Relaxed point defects in ThGe3 (Cmcm)

Each is one defect in a periodic cell, named by the atoms that it adds and removes. Nearby atoms may have rearranged, and its site needn't be the most stable one. Unless it was free, the lattice is the bulk crystal's, which may come from another functional.

Ga in place of one Th atom (GaGe54Th17), relaxed in r2SCAN:
72
Lattice="0 0 12.0367 6.1838 -10.8219 0 24.7353 -21.6438 0" pbc="T T T"
Ge 24.542 -25.852 1.004
Ge 22.738 -22.452 1.004
Th 16.518 -19.766 1.005
Th 20.682 -19.76 1.005
Ge 18.646 -17.472 1.004
Ge 14.654 -17.351 1.005
Ge 14.193 -14.963 1.004
Ge 8.31 -11.674 1.004
Ge 12.422 -11.618 1.004
Ga 6.621 -8.379 1.012
Ge 4.242 -6.664 1.003
Ge 3.929 -4.199 1.005
Ge 8.185 -10.047 2.944
Ge 26.566 -28.284 3.023
Ge 26.897 -25.852 3.005
Th 24.787 -23.537 3.023
Ge 22.832 -20.866 2.967
Ge 18.602 -20.838 3
Ge 16.318 -17.451 3.029
Ge 12.464 -14.986 3.005
Ge 16.587 -15.012 3.023
Th 10.363 -12.716 3.004
Th 14.48 -12.698 3.014
Ge 5.915 -6.598 3.009
Ge 24.543 -25.859 5.023
Ge 22.718 -22.44 5.016
Th 16.506 -19.775 4.999
Th 20.686 -19.776 4.997
Ge 14.502 -17.462 4.998
Ge 18.635 -17.481 5.028
Ge 14.224 -15.024 5.01
Ge 8.315 -11.627 5.014
Ge 12.417 -11.605 5.03
Th 6.235 -8.945 4.976
Ge 4.197 -6.648 5.041
Ge 3.922 -4.21 5.013
Ge 26.589 -28.296 7.023
Ge 26.88 -25.853 7.021
Th 24.787 -23.545 7.023
Ge 18.604 -20.805 7.023
Ge 22.749 -20.845 7.023
Ge 16.287 -17.466 7.023
Ge 12.461 -15.022 7.022
Ge 16.579 -15.027 7.022
Th 10.356 -12.732 7.022
Th 14.481 -12.723 7.022
Ge 8.283 -10.041 7.023
Ge 5.992 -6.642 7.023
Ge 24.543 -25.859 9.023
Ge 22.718 -22.441 9.029
Th 16.506 -19.775 9.047
Th 20.685 -19.777 9.048
Ge 14.502 -17.463 9.047
Ge 18.635 -17.481 9.016
Ge 14.224 -15.024 9.035
Ge 8.316 -11.627 9.031
Ge 12.417 -11.605 9.015
Ge 4.197 -6.648 9.002
Ge 3.923 -4.21 9.031
Th 6.235 -8.945 9.07
Ge 26.565 -28.284 11.024
Ge 26.897 -25.852 11.038
Th 24.787 -23.537 11.022
Ge 18.601 -20.838 11.045
Ge 16.317 -17.451 11.018
Ge 12.464 -14.987 11.038
Ge 16.587 -15.013 11.021
Th 10.363 -12.717 11.041
Th 14.479 -12.698 11.031
Ge 5.914 -6.6 11.039
Ge 22.83 -20.867 11.077
Ge 8.186 -10.047 11.101

Ga in place of one Ge atom (GaGe53Th18), relaxed in r2SCAN:
72
Lattice="0 0 12.0367 6.1838 -10.8219 0 24.7353 -21.6438 0" pbc="T T T"
Ge 24.553 -25.835 1.005
Ge 22.722 -22.435 1.004
Th 16.539 -19.752 1.004
Th 20.669 -19.753 1.004
Ge 14.523 -17.451 1.004
Ge 18.64 -17.453 1.004
Ge 14.238 -15.012 1.004
Ge 8.311 -11.614 1.004
Ga 12.426 -11.612 1.005
Th 6.238 -8.933 1.004
Ge 4.214 -6.632 1.004
Ge 3.944 -4.193 1.004
Ge 26.608 -28.268 3.01
Ge 26.885 -25.83 3.009
Th 24.788 -23.524 3.009
Ge 18.608 -20.868 3.002
Ge 22.728 -20.838 3.014
Ge 16.305 -17.444 3.012
Ge 12.457 -15.009 3.005
Ge 16.582 -15.007 3.012
Th 10.354 -12.709 3.017
Th 14.486 -12.709 3.017
Ge 8.304 -10.016 3.013
Ge 6 -6.627 3.016
Ge 24.554 -25.832 5.016
Ge 22.73 -22.447 5.018
Th 16.549 -19.753 5.017
Th 20.658 -19.753 5.016
Ge 14.517 -17.457 5.015
Ge 18.64 -17.449 5.014
Ge 14.244 -15.019 5.019
Ge 8.303 -11.625 5.018
Ge 12.425 -11.622 5.016
Th 6.236 -8.936 5.019
Ge 4.212 -6.636 5.017
Ge 3.938 -4.197 5.018
Ge 26.607 -28.267 7.023
Ge 26.884 -25.829 7.022
Th 24.788 -23.524 7.023
Ge 18.608 -20.839 7.023
Ge 22.728 -20.834 7.023
Ge 16.307 -17.445 7.023
Ge 12.457 -15.011 7.022
Ge 16.578 -15.005 7.022
Th 10.36 -12.709 7.023
Th 14.48 -12.708 7.023
Ge 8.305 -10.011 7.023
Ge 5.995 -6.628 7.023
Ge 24.554 -25.832 9.03
Ge 22.73 -22.447 9.028
Th 16.549 -19.753 9.029
Th 20.658 -19.753 9.029
Ge 14.518 -17.456 9.03
Ge 18.64 -17.449 9.03
Ge 14.243 -15.019 9.026
Ge 8.303 -11.625 9.028
Ge 12.425 -11.622 9.03
Th 6.236 -8.935 9.026
Ge 4.212 -6.636 9.027
Ge 3.937 -4.197 9.027
Ge 26.608 -28.267 11.037
Ge 26.885 -25.83 11.036
Th 24.788 -23.524 11.036
Ge 18.608 -20.869 11.043
Ge 22.729 -20.838 11.032
Ge 16.305 -17.444 11.033
Ge 12.457 -15.009 11.039
Ge 16.582 -15.007 11.033
Th 10.354 -12.709 11.028
Th 14.486 -12.709 11.029
Ge 8.304 -10.016 11.032
Ge 5.999 -6.627 11.03
